Relaxed structures from a DFT study of these cases:
- a Si dangling bond (backed by three O) with B in place of the Si near the interface of SiO2 on Si(001)
- a Si dangling bond (backed by three O) near the interface of SiO2 on Si(001)

They can include metastable forms and reference structures, such as a clean host or a free molecule. Learned potentials proposed many of the starting structures, and made any amorphous part.

A periodic cell (BH5O86Si165), relaxed in HSE06:
257
Lattice="12.1738 0 0 0 12.1738 0 -0.3008 0.1299 29.8115" pbc="T T T"
O 0.971 8.334 0.027
O 5.988 6.084 0.13
Si 9.369 11.264 0.135
O 3.827 1.377 0.253
Si 2.467 8.957 0.411
O 10.433 10.118 0.517
Si 2.273 0.928 0.567
Si 4.497 5.562 0.643
Si 11.727 7.688 0.647
Si 5.304 1.918 0.723
Si 7.472 6.631 0.694
Si 7.13 10.572 0.659
Si 11.914 3.912 0.767
Si 9.567 3.299 0.926
O 9.867 0.334 1.02
Si 2.331 10.982 1.7
Si 3.524 7.345 1.832
Si 10.917 9.437 1.948
Si 6.122 0.079 1.953
Si 1.123 2.435 1.975
Si 12.104 5.879 2
Si 7.212 8.596 1.959
Si 4.827 3.743 2.077
Si 8.421 4.981 2.06
Si 9.662 1.405 2.24
Si 0.527 10.415 3.185
Si 4.18 11.558 3.164
Si 2.929 3.144 3.33
Si 1.773 6.644 3.27
Si 5.328 8.011 3.255
Si 6.646 4.289 3.423
Si 10.256 5.561 3.407
Si 9.049 9.093 3.353
Si 7.811 0.689 3.458
Si 11.587 1.779 3.466
Si 3.551 1.221 4.573
Si 1.133 8.547 4.559
Si 4.755 9.802 4.645
Si 10.882 3.678 4.704
Si 2.369 4.92 4.733
Si 5.995 6.181 4.654
Si 8.447 10.96 4.689
Si -0.045 12.106 4.739
Si 7.207 2.485 4.802
Si 9.658 7.344 4.781
Si 1.785 0.608 6.027
Si 5.334 1.833 6.03
Si 4.206 5.529 6.05
Si 11.53 7.97 6.034
Si 2.935 9.153 5.988
Si 6.598 10.365 6.024
Si 9.069 3.073 6.087
Si 0.526 4.305 6.055
Si 7.803 6.734 6.072
Si 10.266 11.553 6.062
Si 9.671 1.228 7.405
Si 1.145 2.452 7.374
Si 4.777 3.674 7.389
Si 8.431 4.9 7.421
Si -0.07 6.131 7.401
Si 3.57 7.35 7.39
Si 7.206 8.556 7.421
Si 10.881 9.752 7.431
Si 2.358 10.964 7.39
Si 5.987 12.193 7.386
Si 7.824 0.634 8.737
Si 11.496 1.854 8.747
Si 2.958 3.074 8.744
Si 6.602 4.266 8.762
Si 10.273 5.516 8.755
Si 1.756 6.72 8.756
Si 5.391 7.933 8.777
Si 9.043 9.139 8.781
Si 0.531 10.391 8.767
Si 4.173 11.57 8.753
Si -0.078 0.051 10.121
Si 3.561 1.241 10.095
Si 7.233 2.453 10.116
Si 10.898 3.686 10.111
Si 2.372 4.891 10.116
Si 5.988 6.083 10.137
Si 9.635 7.295 10.14
Si 1.123 8.543 10.097
Si 4.784 9.762 10.119
Si 8.433 10.994 10.104
Si 5.392 1.838 11.446
Si 2.948 9.132 11.443
Si 1.744 0.656 11.482
Si 9.062 3.094 11.468
Si 0.568 4.266 11.475
Si 4.17 5.483 11.521
Si 7.816 6.663 11.514
Si 11.477 7.916 11.457
Si 6.608 10.392 11.463
Si 10.254 11.624 11.458
Si 9.674 1.293 12.828
Si -0.038 6.09 12.808
Si 3.53 7.336 12.847
Si 7.185 8.539 12.779
Si 10.828 9.759 12.759
Si 2.331 10.957 12.765
Si 5.993 12.218 12.83
Si 1.186 2.473 12.896
Si 4.806 3.626 12.851
Si 8.445 4.846 12.927
Si 8.986 9.189 14.106
Si 0.496 10.315 14.076
Si 4.137 11.55 14.131
Si 7.821 0.742 14.168
Si 11.494 1.894 14.214
Si 10.358 5.492 14.192
Si 1.735 6.685 14.239
Si 5.372 7.966 14.153
Si 3.053 2.996 14.288
Si 6.575 4.203 14.286
Si 9.715 7.394 15.419
Si 8.366 11.052 15.426
Si -0.106 12.136 15.409
Si 5.978 6.153 15.477
Si 1.051 8.537 15.54
Si 4.769 9.771 15.531
Si 3.585 1.087 15.642
Si 2.504 4.881 15.588
Si 10.93 3.697 15.653
Si 7.134 2.37 15.771
Si 7.941 6.587 16.64
Si 10.278 11.417 16.712
Si 1.762 0.082 16.804
Si 2.83 9.343 16.802
Si 6.436 10.905 16.76
Si 8.881 3.546 16.89
Si 0.71 4.292 16.94
Si 11.252 8.446 16.862
Si 5.52 1 17.035
Si 4.307 5.558 16.994
O 8.294 5.06 17.108
O 10.736 9.937 17.238
O 2.328 10.808 17.311
O 0.437 5.741 17.627
H 4.792 4.332 17.695
H 10.035 0.124 17.884
O 7.845 7.611 17.905
O 3.068 8.397 18.128
O 1.234 0.729 18.201
O 1.119 3.309 18.178
O 6.88 10.137 18.151
O 9.197 3.111 18.437
O 11.353 7.816 18.362
Si 4.141 7.281 18.627
Si 11.724 6.33 18.835
Si 7.021 8.662 18.802
O 5.533 8.055 18.941
O 10.393 5.444 18.976
Si 1.591 2.039 19.057
Si 4.611 1.242 19.286
O 3.198 2.067 19.286
Si 9.657 4.154 19.597
O 4.382 11.918 19.947
O 3.703 6.685 20.092
O 5.63 2.057 20.249
O 0.41 6.349 20.179
O 7.821 8.824 20.194
O 0.768 1.972 20.446
O 8.404 4.7 20.432
O 10.725 3.391 20.498
O 6.079 5.807 20.823
H 2.352 8.07 21.043
O 8.04 1.507 21.116
O 8.684 11.16 21.127
O 10.599 0.85 21.155
Si 11.524 2.188 21.184
B 4.081 11.54 21.233
Si 4.673 6.39 21.373
Si 6.591 2.057 21.548
Si 7.272 4.982 21.523
Si 8.11 9.7 21.521
O 4.263 10.253 21.647
Si 9.118 0.436 21.669
Si 0.534 6.972 21.657
O 1.7 8.078 21.746
O 3.599 0.298 22.114
O 6.723 3.57 22.085
O 11.312 7.664 22.055
O 4.935 7.777 22.149
O 4.007 5.251 22.303
O 6.717 9.802 22.318
O 9.193 9.042 22.498
O 0.788 5.713 22.637
Si 5.202 9.312 22.568
O 5.963 1.153 22.746
O 11.766 2.66 22.71
O 7.779 5.861 22.783
O 3.891 2.678 23.144
Si 4.404 1.153 23.222
O 9.965 4.587 23.207
Si 10.382 8.251 23.218
O 9.043 0.505 23.285
Si 3.87 4.231 23.552
Si 10.995 3.519 23.843
Si 8.958 5.664 23.872
O 9.735 7.054 24.103
Si 1.078 5.313 24.163
O 11.268 9.166 24.222
O 4.967 9.445 24.174
O 2.449 4.492 24.253
O 11.309 0.259 24.483
Si 9.854 0.938 24.603
O 4.24 0.476 24.687
O 10.089 2.529 24.736
O -0.09 4.332 24.716
O 5.028 4.519 24.652
O 1.159 6.658 25.033
O 1.7 12.012 24.972
O 4.82 7.062 25.116
O 8.403 5.121 25.279
Si 5.426 8.526 25.434
O 7.05 8.532 25.602
Si 0.228 12.164 25.624
Si 3.088 0.116 25.767
Si 4.942 5.624 25.833
Si 11.176 9.382 25.832
O 9.078 0.46 25.913
O 9.587 9.428 26.109
O -0.242 10.75 26.298
Si 1.122 7.376 26.475
O 2.252 8.531 26.507
O 0.327 1.312 26.596
O 11.866 8.133 26.618
Si 8.069 9.279 26.624
O 2.918 1.401 26.746
Si 7.747 5.08 26.748
O 3.672 5.257 26.742
O 6.274 5.734 26.724
O 3.305 11.014 26.728
O 7.467 10.769 26.828
O 4.802 8.984 26.86
O 7.459 3.564 27.207
Si 8.294 12.107 27.2
Si 3.314 9.489 27.253
Si 1.57 1.934 27.476
O 1.763 3.556 27.625
O 1.393 6.212 27.588
O 7.294 1.051 27.775
Si 2.49 5.016 27.805
O 8.714 5.888 27.77
O 8.159 8.475 28.02
Si 7.295 2.527 28.426
O 9.328 11.73 28.381
Si 8.734 7.165 28.798
O 3.012 9.392 28.844
O 1.291 1.229 28.908
H -0.162 4.27 29.168
H 6.041 10.484 29.23
O 5.904 2.598 29.266
O 3.187 5.176 29.26
O 10.26 7.438 29.337
O 8.562 2.828 29.373
